Relaxed structures: P4/mmm TiAlN2(001) [rock salt (100)] on Pnma Sb2Se3(101)

8 cells of TiAlN2(001) on 1 of Sb2Se3(101), with [110] along [010]; the film is strained by +1.0% and −3.5% in the plane and +1.3% along its normal. The learned potential PET-MAD placed the film on the substrate, for up to three pairs of terminations. DFT then relaxed up to 6 Å on each side of the interface, with the rest of the substrate held and the rest of the film rigid, and the same atoms of each slab alone.

The interface (24 Al, 48 N, 24 Sb, 36 Se and 24 Ti atoms), relaxed in r2SCAN+rVV10:
156
Lattice="3.9915 0 0 0 16.7098 0 0 0 51.2" pbc="T T F"
Se 2.996 14.915 6.613
Se 0.998 11.791 7.871
Se 0.988 8.284 8.309
Sb 1.002 14.415 8.27
Sb 2.983 6.592 8.77
Se 0.995 4.117 9.734
Sb 2.994 11.035 9.698
Sb 2.987 1.997 10.348
Se 2.996 13.41 10.708
Se 0.995 0.184 11.073
Se 2.987 6.963 11.367
Se 1.001 10.396 11.882
Sb 0.987 5.099 12.113
Se 2.994 2.97 12.743
Sb 0.998 12.845 12.759
Sb 0.998 0.626 13.723
Se 2.994 15.548 13.886
Sb 2.994 9.497 14.224
Se 2.994 12.143 14.601
Se 2.994 6.311 14.796
Se 0.998 9.389 16.017
Se 0.998 3.556 16.211
Sb 0.998 6.202 16.588
Se 0.998 0.151 16.926
Sb 2.994 15.073 17.089
Sb 2.994 2.855 18.053
Se 0.998 12.729 18.069
Sb 2.994 10.597 18.685
Se 2.994 5.293 18.961
Se 0.998 8.777 19.442
Se 2.994 15.53 19.722
Se 0.998 2.304 20.203
Sb 0.998 13.71 20.479
Sb 0.998 4.742 21.11
Se 2.994 11.578 21.095
Sb 0.998 9.234 22.075
Se 2.994 7.446 22.238
Sb 2.994 1.395 22.575
Se 2.994 4.041 22.953
Se 2.994 14.918 23.147
Se 0.998 1.286 24.368
Se 0.998 12.164 24.562
Sb 0.998 14.809 24.939
Se 0.998 8.759 25.277
Sb 2.994 6.971 25.44
Sb 2.994 11.462 26.404
Se 1.01 4.43 26.537
Sb 3.007 2.023 27.272
Se 2.992 13.873 27.505
Se 1.011 0.29 27.809
Se 3.005 7.213 28.159
Se 0.997 10.942 28.404
Sb 1.011 5.29 28.913
Sb 0.983 13.335 29.557
Se 3.008 3.189 29.749
Sb 2.997 9.614 30.041
Sb 1.014 1.116 30.975
Se 3.011 15.915 31.24
Se 2.993 12.085 31.256
Se 0.998 8.544 31.558
Ti 3.012 15.996 33.83
Ti 1.017 1.417 33.888
Ti 3.012 11.845 33.95
N 1.017 3.484 34.021
Ti 3.013 3.495 34.041
N 3.013 5.573 34.017
Ti 1.016 9.707 33.952
N 3.013 1.385 34.09
Ti 1.017 5.557 34.105
Ti 3.013 7.65 34.075
N 3.012 9.734 34.097
N 1.016 11.822 34.063
Ti 1.017 13.915 34.057
N 3.012 13.927 34.07
N 1.017 16.013 34.095
N 1.018 7.63 34.249
Al 3.013 1.339 36.069
N 1.017 1.396 36.143
Al 1.017 3.425 36.109
N 3.013 3.478 36.117
N 1.017 5.526 36.144
Al 3.013 5.557 36.143
N 1.017 9.76 36.141
Al 3.012 9.778 36.098
Al 1.016 11.82 36.083
N 3.012 11.836 36.122
N 1.017 13.917 36.119
Al 3.013 13.947 36.096
Al 1.017 16.04 36.066
N 3.013 16.007 36.132
N 3.013 7.636 36.162
Al 1.017 7.686 36.173
Ti 1.017 1.377 38.241
Ti 3.013 3.468 38.23
Ti 1.017 5.547 38.239
Ti 3.013 7.655 38.244
Ti 1.017 9.759 38.243
Ti 3.012 11.837 38.227
Ti 1.017 13.923 38.221
Ti 3.013 16.005 38.237
N 3.013 1.382 38.261
N 1.017 3.464 38.261
N 3.013 5.559 38.257
N 1.017 7.654 38.262
N 3.013 9.746 38.258
N 1.017 11.837 38.257
N 3.013 13.922 38.252
N 1.017 16.008 38.257
N 1.017 1.386 40.359
Al 3.013 1.386 40.359
Al 1.017 3.475 40.359
N 3.013 3.475 40.359
N 1.017 5.564 40.359
Al 3.013 5.564 40.359
Al 1.017 7.652 40.359
N 3.013 7.652 40.359
N 1.017 9.741 40.359
Al 3.013 9.741 40.359
Al 1.017 11.83 40.359
N 3.013 11.83 40.359
N 1.017 13.918 40.359
Al 3.013 13.918 40.359
Al 1.017 16.007 40.359
N 3.013 16.007 40.359
Ti 1.017 1.384 42.463
N 3.013 1.385 42.46
N 1.017 3.474 42.46
Ti 3.013 3.473 42.463
Ti 1.017 5.562 42.463
N 3.013 5.563 42.46
N 1.017 7.651 42.46
Ti 3.013 7.65 42.463
Ti 1.017 9.739 42.463
N 3.013 9.74 42.46
N 1.017 11.829 42.46
Ti 3.013 11.828 42.463
Ti 1.017 13.916 42.463
N 3.013 13.918 42.46
N 1.017 16.006 42.46
Ti 3.013 16.005 42.463
N 1.014 1.385 44.645
Al 3.012 1.388 44.559
Al 1.017 3.477 44.559
N 3.009 3.474 44.645
N 1.014 5.563 44.645
Al 3.012 5.565 44.559
Al 1.017 7.654 44.559
N 3.009 7.652 44.645
N 1.014 9.74 44.645
Al 3.012 9.743 44.559
Al 1.017 11.831 44.559
N 3.009 11.829 44.645
N 1.014 13.918 44.645
Al 3.012 13.92 44.559
Al 1.017 16.009 44.559
N 3.009 16.006 44.645

The slab of Pnma Sb2Se3(101) alone (24 Sb and 36 Se atoms), relaxed in r2SCAN+rVV10:
60
Lattice="3.9915 0 0 0 16.7098 0 0 0 40.32" pbc="T T F"
Se 2.996 14.915 7.21
Se 0.998 11.791 8.468
Se 0.988 8.284 8.906
Sb 1.002 14.415 8.868
Sb 2.983 6.592 9.367
Se 0.995 4.117 10.331
Sb 2.994 11.035 10.295
Sb 2.987 1.997 10.946
Se 2.996 13.41 11.305
Se 0.995 0.184 11.67
Se 2.987 6.963 11.964
Se 1.001 10.396 12.479
Sb 0.987 5.099 12.71
Se 2.994 2.97 13.34
Sb 0.998 12.845 13.356
Sb 0.998 0.626 14.321
Se 2.994 15.548 14.484
Sb 2.994 9.497 14.822
Se 2.994 12.143 15.198
Se 2.994 6.311 15.393
Se 0.998 9.389 16.614
Se 0.998 3.556 16.808
Sb 0.998 6.202 17.185
Se 0.998 0.151 17.523
Sb 2.994 15.073 17.686
Sb 2.994 2.855 18.65
Se 0.998 12.729 18.666
Sb 2.994 10.597 19.282
Se 2.994 5.293 19.558
Se 0.998 8.777 20.039
Se 2.994 15.53 20.319
Se 0.998 2.304 20.8
Sb 0.998 13.71 21.076
Sb 0.998 4.742 21.707
Se 2.994 11.578 21.692
Sb 0.998 9.234 22.672
Se 2.994 7.446 22.835
Sb 2.994 1.395 23.173
Se 2.994 4.041 23.55
Se 2.994 14.918 23.744
Se 0.998 1.286 24.965
Se 0.998 12.164 25.159
Sb 0.998 14.809 25.536
Se 0.998 8.759 25.874
Sb 2.994 6.971 26.037
Se 1 4.563 27.05
Sb 2.994 11.462 27.002
Sb 2.996 2.459 27.663
Se 2.993 13.889 27.92
Se 1 0.593 28.439
Se 2.995 7.39 28.684
Se 0.997 10.874 29.051
Sb 0.998 5.57 29.428
Se 2.996 3.45 30.045
Sb 0.995 13.235 30.094
Sb 1 0.983 31.024
Sb 2.992 9.834 31.477
Se 2.996 16 31.471
Se 2.992 12.444 31.904
Se 0.997 9.333 33.135

The strained slab of P4/mmm TiAlN2(001) [rock salt (100)] alone (24 Al, 48 N and 24 Ti atoms), relaxed in r2SCAN+rVV10:
96
Lattice="3.9915 0 0 0 16.7098 0 0 0 24" pbc="T T F"
Ti 1.018 1.399 6.725
N 3.014 1.399 6.67
N 1.018 3.488 6.67
Ti 3.014 3.488 6.725
Ti 1.018 5.576 6.725
N 3.014 5.576 6.67
N 1.018 7.665 6.67
Ti 3.014 7.665 6.725
Ti 1.018 9.754 6.725
N 3.014 9.754 6.67
N 1.018 11.843 6.67
Ti 3.014 11.843 6.725
Ti 1.018 13.931 6.725
N 3.014 13.931 6.67
N 1.018 16.02 6.671
Ti 3.014 16.02 6.725
N 1.018 1.399 8.77
Al 3.014 1.399 8.779
Al 1.019 3.488 8.779
N 3.014 3.488 8.77
N 1.019 5.576 8.77
Al 3.014 5.577 8.779
Al 1.019 7.665 8.779
N 3.014 7.665 8.77
N 1.018 9.754 8.77
Al 3.014 9.754 8.779
Al 1.019 11.843 8.779
N 3.014 11.842 8.77
N 1.018 13.932 8.77
Al 3.014 13.931 8.779
Al 1.019 16.02 8.779
N 3.014 16.02 8.77
Ti 1.019 1.399 10.888
N 3.015 1.399 10.883
N 1.019 3.488 10.883
Ti 3.015 3.488 10.888
Ti 1.019 5.577 10.888
N 3.015 5.577 10.883
N 1.019 7.665 10.883
Ti 3.015 7.665 10.888
Ti 1.019 9.754 10.888
N 3.015 9.754 10.883
N 1.019 11.843 10.883
Ti 3.015 11.843 10.888
Ti 1.019 13.932 10.888
N 3.015 13.932 10.883
N 1.019 16.02 10.883
Ti 3.015 16.02 10.888
N 1.019 1.399 12.998
Al 3.015 1.399 12.998
Al 1.019 3.488 12.998
N 3.015 3.488 12.998
N 1.019 5.577 12.998
Al 3.015 5.577 12.998
Al 1.019 7.666 12.998
N 3.015 7.666 12.998
N 1.019 9.754 12.998
Al 3.015 9.754 12.998
Al 1.019 11.843 12.998
N 3.015 11.843 12.998
N 1.019 13.932 12.998
Al 3.015 13.932 12.998
Al 1.019 16.021 12.998
N 3.015 16.021 12.998
Ti 1.02 1.398 15.102
N 3.015 1.399 15.099
N 1.019 3.487 15.099
Ti 3.015 3.486 15.102
Ti 1.02 5.575 15.102
N 3.015 5.576 15.099
N 1.019 7.665 15.099
Ti 3.015 7.664 15.102
Ti 1.02 9.752 15.102
N 3.015 9.754 15.099
N 1.019 11.842 15.099
Ti 3.015 11.841 15.102
Ti 1.02 13.93 15.102
N 3.015 13.931 15.099
N 1.019 16.02 15.099
Ti 3.015 16.019 15.102
Al 3.015 1.401 17.197
Al 1.019 3.49 17.197
Al 3.015 5.579 17.197
Al 1.019 7.667 17.197
Al 3.015 9.756 17.197
Al 1.019 11.845 17.197
Al 3.015 13.934 17.197
Al 1.019 16.022 17.197
N 1.016 1.399 17.284
N 3.012 3.487 17.284
N 1.016 5.576 17.284
N 3.012 7.665 17.284
N 1.016 9.754 17.284
N 3.012 11.842 17.284
N 1.016 13.931 17.284
N 3.012 16.02 17.284

The interface (24 Al, 48 N, 24 Sb, 36 Se and 24 Ti atoms), relaxed in r2SCAN+rVV10:
156
Lattice="3.9915 0 0 0 16.7098 0 0 0 51.2" pbc="T T F"
Se 2.996 14.915 6.632
Se 0.998 11.791 7.89
Se 0.988 8.284 8.328
Sb 1.002 14.415 8.29
Sb 2.983 6.592 8.789
Sb 2.994 11.035 9.717
Se 0.995 4.117 9.753
Sb 2.987 1.997 10.368
Se 2.996 13.41 10.727
Se 0.995 0.184 11.092
Se 2.987 6.963 11.386
Se 1.001 10.396 11.901
Sb 0.987 5.099 12.132
Se 2.994 2.97 12.763
Sb 0.998 12.845 12.778
Sb 0.998 0.626 13.743
Se 2.994 15.548 13.906
Sb 2.994 9.497 14.244
Se 2.994 12.143 14.62
Se 2.994 6.311 14.815
Se 0.998 9.389 16.036
Se 0.998 3.556 16.23
Sb 0.998 6.202 16.607
Se 0.998 0.151 16.945
Sb 2.994 15.073 17.108
Sb 2.994 2.855 18.072
Se 0.998 12.729 18.088
Sb 2.994 10.597 18.704
Se 2.994 5.293 18.98
Se 0.998 8.777 19.461
Se 2.994 15.53 19.741
Se 0.998 2.304 20.222
Sb 0.998 13.71 20.498
Sb 0.998 4.742 21.13
Se 2.994 11.578 21.114
Sb 0.998 9.234 22.094
Se 2.994 7.446 22.257
Sb 2.994 1.395 22.595
Se 2.994 4.041 22.972
Se 2.994 14.918 23.166
Se 0.998 1.286 24.387
Se 0.998 12.164 24.581
Sb 0.998 14.809 24.958
Se 0.998 8.759 25.296
Sb 2.994 6.971 25.459
Sb 2.994 11.462 26.424
Se 0.996 4.369 26.508
Sb 2.992 1.979 27.256
Se 2.993 13.85 27.576
Se 0.996 0.217 27.744
Se 2.992 7.136 28.159
Se 0.997 10.877 28.387
Sb 0.995 5.196 28.896
Sb 0.998 13.203 29.576
Se 2.991 3.149 29.689
Sb 2.992 9.536 30.08
Sb 0.993 0.911 31
Se 2.992 11.935 31.318
Se 2.989 15.791 31.312
Se 0.996 8.48 31.55
Al 0.992 1.182 33.754
Al 2.988 15.653 33.825
Al 0.993 9.393 33.92
Al 2.988 11.54 33.932
N 2.988 1.138 34.135
N 0.993 3.223 34.133
N 2.988 9.371 34.145
N 0.993 11.49 34.118
N 2.988 13.581 34.139
N 0.993 15.622 34.132
Al 2.988 3.195 34.214
Al 0.992 5.244 34.23
N 2.988 5.25 34.159
N 0.992 7.256 34.235
Al 2.988 7.302 34.244
Al 0.993 13.587 34.21
Ti 2.988 1.038 36.176
Ti 2.988 9.444 36.232
Ti 0.992 11.472 36.229
Ti 0.992 15.714 36.169
Ti 0.992 3.128 36.289
N 2.988 3.14 36.282
N 0.992 5.231 36.333
Ti 2.988 5.23 36.321
Ti 0.992 7.339 36.301
N 2.988 7.331 36.32
N 2.988 11.506 36.304
N 0.992 13.589 36.267
Ti 2.988 13.588 36.253
N 2.988 15.684 36.333
N 0.992 1.056 36.369
N 0.992 9.413 36.35
Al 0.992 1.032 38.379
N 2.988 1.062 38.419
Al 2.988 3.114 38.399
N 0.992 3.151 38.421
Al 0.992 5.228 38.406
N 2.988 5.231 38.429
N 0.992 7.322 38.433
Al 2.988 7.344 38.404
Al 0.992 9.432 38.392
N 2.988 9.416 38.421
N 0.992 11.512 38.412
Al 2.988 11.51 38.381
Al 0.992 13.602 38.374
N 2.988 13.587 38.409
N 0.992 15.667 38.411
Al 2.988 15.686 38.367
N 0.992 1.058 40.527
Ti 2.988 1.058 40.527
Ti 0.992 3.146 40.527
N 2.988 3.146 40.527
N 0.992 5.235 40.527
Ti 2.988 5.235 40.527
Ti 0.992 7.324 40.527
N 2.988 7.324 40.527
N 0.992 9.413 40.527
Ti 2.988 9.413 40.527
Ti 0.992 11.501 40.527
N 2.988 11.501 40.527
N 0.992 13.59 40.527
Ti 2.988 13.59 40.527
Ti 0.992 15.679 40.527
N 2.988 15.679 40.527
Al 0.992 1.058 42.624
N 2.987 1.058 42.623
N 0.991 3.147 42.623
Al 2.988 3.147 42.624
Al 0.992 5.236 42.624
N 2.987 5.236 42.623
N 0.991 7.325 42.623
Al 2.988 7.325 42.624
Al 0.992 9.413 42.624
N 2.987 9.413 42.623
N 0.991 11.502 42.623
Al 2.988 11.502 42.624
Al 0.992 13.591 42.624
N 2.987 13.591 42.623
N 0.991 15.68 42.623
Al 2.988 15.68 42.624
Ti 2.987 1.057 44.648
Ti 0.991 3.145 44.648
Ti 2.987 5.234 44.648
Ti 0.991 7.323 44.648
Ti 2.987 9.412 44.648
Ti 0.991 11.5 44.648
Ti 2.987 13.589 44.648
Ti 0.991 15.678 44.648
N 0.991 1.058 44.707
N 2.987 3.146 44.707
N 0.991 5.235 44.707
N 2.987 7.324 44.707
N 0.991 9.413 44.707
N 2.987 11.501 44.707
N 0.991 13.59 44.707
N 2.987 15.679 44.707

The strained slab of P4/mmm TiAlN2(001) [rock salt (100)] alone (24 Al, 48 N and 24 Ti atoms), relaxed in r2SCAN+rVV10:
96
Lattice="3.9915 0 0 0 16.7098 0 0 0 24" pbc="T T F"
N 2.988 1.05 6.685
N 0.992 3.139 6.685
N 2.988 5.228 6.685
N 0.992 7.317 6.685
N 2.988 9.405 6.685
N 0.992 11.494 6.685
N 2.988 13.583 6.685
N 0.992 15.672 6.685
Al 0.992 1.051 6.79
Al 2.988 3.139 6.79
Al 0.992 5.228 6.79
Al 2.988 7.317 6.79
Al 0.992 9.406 6.79
Al 2.988 11.494 6.79
Al 0.992 13.583 6.79
Al 2.988 15.672 6.79
N 0.992 1.051 8.863
Ti 2.988 1.051 8.864
Ti 0.992 3.139 8.864
N 2.988 3.139 8.863
N 0.992 5.228 8.863
Ti 2.988 5.228 8.864
Ti 0.992 7.317 8.864
N 2.988 7.317 8.863
N 0.992 9.406 8.863
Ti 2.988 9.405 8.864
Ti 0.992 11.494 8.864
N 2.988 11.494 8.863
N 0.992 13.583 8.863
Ti 2.988 13.583 8.864
Ti 0.992 15.672 8.864
N 2.988 15.672 8.863
Al 0.992 1.051 10.976
N 2.988 1.051 10.991
N 0.992 3.139 10.991
Al 2.988 3.139 10.976
Al 0.992 5.228 10.976
N 2.988 5.228 10.991
N 0.992 7.317 10.991
Al 2.988 7.317 10.976
Al 0.992 9.406 10.976
N 2.988 9.405 10.991
N 0.992 11.494 10.991
Al 2.988 11.494 10.976
Al 0.992 13.583 10.976
N 2.988 13.583 10.991
N 0.992 15.672 10.991
Al 2.988 15.672 10.976
N 0.992 1.051 13.101
Ti 2.988 1.051 13.101
Ti 0.992 3.139 13.101
N 2.988 3.139 13.101
N 0.992 5.228 13.101
Ti 2.988 5.228 13.101
Ti 0.992 7.317 13.101
N 2.988 7.317 13.101
N 0.992 9.405 13.101
Ti 2.988 9.405 13.101
Ti 0.992 11.494 13.101
N 2.988 11.494 13.101
N 0.992 13.583 13.101
Ti 2.988 13.583 13.101
Ti 0.992 15.672 13.101
N 2.988 15.672 13.101
Al 0.992 1.051 15.198
N 2.987 1.051 15.198
N 0.991 3.14 15.198
Al 2.988 3.14 15.198
Al 0.992 5.229 15.198
N 2.987 5.229 15.198
N 0.991 7.317 15.198
Al 2.988 7.318 15.198
Al 0.992 9.406 15.198
N 2.987 9.406 15.198
N 0.991 11.495 15.198
Al 2.988 11.495 15.198
Al 0.992 13.584 15.198
N 2.987 13.584 15.198
N 0.991 15.672 15.198
Al 2.988 15.672 15.198
Ti 2.986 1.05 17.222
Ti 0.991 3.138 17.222
Ti 2.986 5.227 17.222
Ti 0.991 7.316 17.222
Ti 2.986 9.404 17.222
Ti 0.991 11.493 17.222
Ti 2.986 13.582 17.222
Ti 0.991 15.671 17.222
N 0.991 1.05 17.281
N 2.987 3.139 17.281
N 0.991 5.228 17.281
N 2.987 7.317 17.281
N 0.991 9.405 17.281
N 2.987 11.494 17.281
N 0.991 13.583 17.281
N 2.987 15.672 17.281
